Relaxed structures from a DFT study of SiH2Cl adsorbed on Si-terminated TiSi(210) (axes b < c < a)

They can include metastable forms and reference structures, such as a clean host or a free molecule. Learned potentials proposed many of the starting structures, and made any amorphous part.

A slab (ClH2Si33Ti32), relaxed in rev-vdW-DF2 with the first 36 atoms held:
68
Lattice="10.9641 0 0 -4.5495 8.8918 0 0 0 25" pbc="T T F"
Si -0.157 1.901 6
Si 4.657 3.206 6
Si -2.432 6.347 6
Si 2.382 7.652 6
Ti 2.087 3.151 6.142
Ti 6.984 4.295 6.142
Ti -0.188 7.597 6.142
Ti 4.709 8.741 6.142
Ti 1.447 0.019 6.636
Ti 6.344 1.162 6.636
Ti -0.828 4.465 6.636
Ti 4.069 5.608 6.636
Si 3.774 1.107 6.778
Si 8.588 2.413 6.778
Si 1.499 5.553 6.778
Si 6.313 6.859 6.778
Si 8.401 0.67 8.426
Si 2.251 1.975 8.426
Si 6.126 5.116 8.426
Si -0.024 6.421 8.426
Ti -0.319 1.92 8.568
Ti 4.578 3.064 8.568
Ti -2.594 6.366 8.568
Ti 2.303 7.51 8.568
Ti 7.73 3.234 9.062
Ti 1.663 4.377 9.062
Ti 5.455 7.68 9.062
Ti -0.612 8.823 9.062
Si 6.182 1.181 9.204
Si -0.907 4.322 9.204
Si 3.907 5.627 9.204
Si -3.182 8.768 9.204
Si -0.155 0.744 10.852
Si 3.72 3.885 10.852
Si -2.43 5.19 10.852
Si 1.445 8.331 10.852
Ti 8.236 0.689 11.03
Ti 2.192 1.815 11.01
Ti 5.959 5.135 11.031
Ti -0.115 6.282 11.047
Ti 5.329 1.993 11.507
Ti -0.751 3.15 11.482
Ti 3.045 6.453 11.509
Ti -3.006 7.591 11.515
Si 7.625 3.129 11.621
Si 1.512 4.381 11.63
Si 5.352 7.573 11.616
Si -0.75 8.81 11.711
Ti -0.207 0.584 13.347
Si 1.259 2.662 13.303
Ti 3.586 3.885 13.33
Ti -2.459 5.047 13.351
Ti 1.35 8.335 13.371
Si 6.196 3.901 13.512
Si 3.922 8.357 13.513
Si -0.93 7.142 13.564
Ti 7.873 1.884 13.757
Ti 5.606 6.335 13.758
Ti 0.726 5.174 13.92
Ti 2.915 0.876 14.009
Si 5.293 1.808 14.167
Si -0.926 3.121 14.163
Si 3.003 6.282 14.175
Si -3.189 7.57 14.184
Si 2.593 3.821 15.61
H 1.109 4.402 15.739
Cl 2.197 1.669 16.331
H 3.12 4.285 16.935

A slab (ClH2Si33Ti32), relaxed in rev-vdW-DF2 with the first 36 atoms held:
68
Lattice="10.9641 0 0 -4.5495 8.8918 0 0 0 25" pbc="T T F"
Si -0.157 1.901 6
Si 4.657 3.206 6
Si -2.432 6.347 6
Si 2.382 7.652 6
Ti 2.087 3.151 6.142
Ti 6.984 4.295 6.142
Ti -0.188 7.597 6.142
Ti 4.709 8.741 6.142
Ti 1.447 0.019 6.636
Ti 6.344 1.162 6.636
Ti -0.828 4.465 6.636
Ti 4.069 5.608 6.636
Si 3.774 1.107 6.778
Si 8.588 2.413 6.778
Si 1.499 5.553 6.778
Si 6.313 6.859 6.778
Si 8.401 0.67 8.426
Si 2.251 1.975 8.426
Si 6.126 5.116 8.426
Si -0.024 6.421 8.426
Ti -0.319 1.92 8.568
Ti 4.578 3.064 8.568
Ti -2.594 6.366 8.568
Ti 2.303 7.51 8.568
Ti 7.73 3.234 9.062
Ti 1.663 4.377 9.062
Ti 5.455 7.68 9.062
Ti -0.612 8.823 9.062
Si 6.182 1.181 9.204
Si -0.907 4.322 9.204
Si 3.907 5.627 9.204
Si -3.182 8.768 9.204
Si -0.155 0.744 10.852
Si 3.72 3.885 10.852
Si -2.43 5.19 10.852
Si 1.445 8.331 10.852
Ti 8.236 0.709 11.022
Ti 2.167 1.831 11.037
Ti 5.956 5.131 11.045
Ti -0.105 6.279 11.03
Ti 5.329 2.016 11.519
Ti -0.747 3.148 11.51
Ti 3.05 6.439 11.48
Ti -3.006 7.581 11.491
Si 1.515 4.353 11.622
Si -0.756 8.811 11.618
Si 7.633 3.137 11.686
Si 5.375 7.559 11.652
Ti -0.237 0.664 13.326
Si 3.848 8.357 13.335
Ti 3.587 3.952 13.355
Ti -2.494 5.127 13.361
Ti 1.296 8.391 13.352
Si 1.314 2.751 13.536
Si -0.967 7.197 13.508
Si 6.177 3.966 13.553
Ti 2.95 0.854 13.767
Ti 0.652 5.297 13.755
Ti 7.922 1.874 13.927
Ti 5.557 6.441 13.976
Si 2.904 6.319 14.133
Si 5.235 1.878 14.201
Si -0.925 3.268 14.179
Si -3.186 7.686 14.156
Si 9.772 0.682 15.645
H 8.238 1.113 15.762
Cl 5.084 7.405 16.392
H 10.247 1.253 16.947

A slab (ClH2Si33Ti32), relaxed in rev-vdW-DF2 with the first 36 atoms held:
68
Lattice="10.9641 0 0 -4.5495 8.8918 0 0 0 25" pbc="T T F"
Si -0.157 1.901 6
Si 4.657 3.206 6
Si -2.432 6.347 6
Si 2.382 7.652 6
Ti 2.087 3.151 6.142
Ti 6.984 4.295 6.142
Ti -0.188 7.597 6.142
Ti 4.709 8.741 6.142
Ti 1.447 0.019 6.636
Ti 6.344 1.162 6.636
Ti -0.828 4.465 6.636
Ti 4.069 5.608 6.636
Si 3.774 1.107 6.778
Si 8.588 2.413 6.778
Si 1.499 5.553 6.778
Si 6.313 6.859 6.778
Si 8.401 0.67 8.426
Si 2.251 1.975 8.426
Si 6.126 5.116 8.426
Si -0.024 6.421 8.426
Ti -0.319 1.92 8.568
Ti 4.578 3.064 8.568
Ti -2.594 6.366 8.568
Ti 2.303 7.51 8.568
Ti 7.73 3.234 9.062
Ti 1.663 4.377 9.062
Ti 5.455 7.68 9.062
Ti -0.612 8.823 9.062
Si 6.182 1.181 9.204
Si -0.907 4.322 9.204
Si 3.907 5.627 9.204
Si -3.182 8.768 9.204
Si -0.155 0.744 10.852
Si 3.72 3.885 10.852
Si -2.43 5.19 10.852
Si 1.445 8.331 10.852
Ti 8.224 0.69 11.046
Ti 2.177 1.815 11.042
Ti 5.96 5.139 11.033
Ti -0.09 6.256 11.031
Ti 5.315 2.004 11.507
Ti -0.746 3.142 11.505
Ti 3.029 6.445 11.527
Ti -3.022 7.589 11.502
Si 7.624 3.131 11.622
Si 5.345 7.577 11.616
Si -0.748 8.785 11.622
Si 1.516 4.335 11.656
Ti 3.602 3.82 13.341
Ti -2.477 5.057 13.345
Ti -0.201 0.605 13.352
Si -0.964 7.136 13.446
Ti 1.296 8.364 13.412
Si 1.302 2.699 13.523
Si 6.193 3.92 13.507
Si 3.928 8.356 13.518
Ti 2.954 0.822 13.762
Ti 7.87 1.897 13.765
Ti 5.676 6.367 13.754
Ti 0.669 5.242 13.891
Si 3.131 6.168 14.14
Si 5.238 1.866 14.176
Si -0.942 3.148 14.173
Si -3.158 7.629 14.196
H 0.891 8.482 15.306
Si 1.824 7.278 15.72
Cl 0.448 5.756 16.436
H 2.496 7.696 16.983

A slab (ClH2Si33Ti32), relaxed in rev-vdW-DF2 with the first 36 atoms held:
68
Lattice="10.9641 0 0 -4.5495 8.8918 0 0 0 25" pbc="T T F"
Si -0.157 1.901 6
Si 4.657 3.206 6
Si -2.432 6.347 6
Si 2.382 7.652 6
Ti 2.087 3.151 6.142
Ti 6.984 4.295 6.142
Ti -0.188 7.597 6.142
Ti 4.709 8.741 6.142
Ti 1.447 0.019 6.636
Ti 6.344 1.162 6.636
Ti -0.828 4.465 6.636
Ti 4.069 5.608 6.636
Si 3.774 1.107 6.778
Si 8.588 2.413 6.778
Si 1.499 5.553 6.778
Si 6.313 6.859 6.778
Si 8.401 0.67 8.426
Si 2.251 1.975 8.426
Si 6.126 5.116 8.426
Si -0.024 6.421 8.426
Ti -0.319 1.92 8.568
Ti 4.578 3.064 8.568
Ti -2.594 6.366 8.568
Ti 2.303 7.51 8.568
Ti 7.73 3.234 9.062
Ti 1.663 4.377 9.062
Ti 5.455 7.68 9.062
Ti -0.612 8.823 9.062
Si 6.182 1.181 9.204
Si -0.907 4.322 9.204
Si 3.907 5.627 9.204
Si -3.182 8.768 9.204
Si -0.155 0.744 10.852
Si 3.72 3.885 10.852
Si -2.43 5.19 10.852
Si 1.445 8.331 10.852
Ti 8.234 0.693 11.03
Ti 2.19 1.815 11.002
Ti 5.953 5.137 11.037
Ti -0.109 6.275 11.053
Ti 5.325 1.998 11.5
Ti -0.748 3.152 11.492
Ti 3.046 6.455 11.507
Ti -3.014 7.59 11.512
Si 7.623 3.132 11.623
Si 1.523 4.37 11.619
Si 5.349 7.577 11.621
Si -0.756 8.81 11.694
Ti -0.212 0.598 13.347
Si 1.271 2.662 13.306
Ti 3.585 3.911 13.387
Ti -2.466 5.046 13.354
Ti 1.338 8.346 13.358
Si 6.194 3.902 13.514
Si -0.955 7.157 13.548
Si 3.915 8.376 13.513
Ti 7.874 1.903 13.766
Ti 5.58 6.339 13.766
Ti 0.7 5.201 13.853
Ti 2.894 0.843 13.978
Si 5.28 1.802 14.146
Si -0.908 3.139 14.2
Si 2.951 6.334 14.176
Si -3.211 7.572 14.184
H 3.719 3.793 15.264
Si 2.184 3.991 15.633
Cl 2.157 1.758 16.249
H 2.435 4.488 17.032

A slab (ClH2Si33Ti32), relaxed in rev-vdW-DF2 with the first 36 atoms held:
68
Lattice="10.9641 0 0 -4.5495 8.8918 0 0 0 25" pbc="T T F"
Si -0.157 1.901 6
Si 4.657 3.206 6
Si -2.432 6.347 6
Si 2.382 7.652 6
Ti 2.087 3.151 6.142
Ti 6.984 4.295 6.142
Ti -0.188 7.597 6.142
Ti 4.709 8.741 6.142
Ti 1.447 0.019 6.636
Ti 6.344 1.162 6.636
Ti -0.828 4.465 6.636
Ti 4.069 5.608 6.636
Si 3.774 1.107 6.778
Si 8.588 2.413 6.778
Si 1.499 5.553 6.778
Si 6.313 6.859 6.778
Si 8.401 0.67 8.426
Si 2.251 1.975 8.426
Si 6.126 5.116 8.426
Si -0.024 6.421 8.426
Ti -0.319 1.92 8.568
Ti 4.578 3.064 8.568
Ti -2.594 6.366 8.568
Ti 2.303 7.51 8.568
Ti 7.73 3.234 9.062
Ti 1.663 4.377 9.062
Ti 5.455 7.68 9.062
Ti -0.612 8.823 9.062
Si 6.182 1.181 9.204
Si -0.907 4.322 9.204
Si 3.907 5.627 9.204
Si -3.182 8.768 9.204
Si -0.155 0.744 10.852
Si 3.72 3.885 10.852
Si -2.43 5.19 10.852
Si 1.445 8.331 10.852
Ti 8.233 0.689 11.03
Ti 2.169 1.819 11.034
Ti 5.951 5.139 11.032
Ti -0.105 6.27 11.037
Ti 5.318 1.995 11.494
Ti -0.741 3.143 11.51
Ti 3.05 6.455 11.495
Ti -3.025 7.588 11.508
Si 7.632 3.123 11.611
Si 1.521 4.354 11.626
Si -0.759 8.794 11.626
Si 5.349 7.58 11.651
Ti -2.475 5.073 13.35
Ti 1.309 8.382 13.349
Ti -0.207 0.643 13.356
Ti 3.616 3.945 13.401
Si 6.221 3.9 13.432
Si 1.315 2.735 13.532
Si -0.974 7.178 13.524
Si 3.907 8.374 13.521
Ti 2.933 0.827 13.774
Ti 7.858 1.907 13.781
Ti 0.642 5.268 13.766
Ti 5.566 6.322 13.839
Si 2.893 6.326 14.131
Si 5.243 1.83 14.15
Si -0.937 3.178 14.184
Si -3.22 7.628 14.185
H 5.44 6.049 15.744
Si 4.613 4.692 15.775
H 3.617 5.016 16.844
Cl 6.018 3.567 16.931
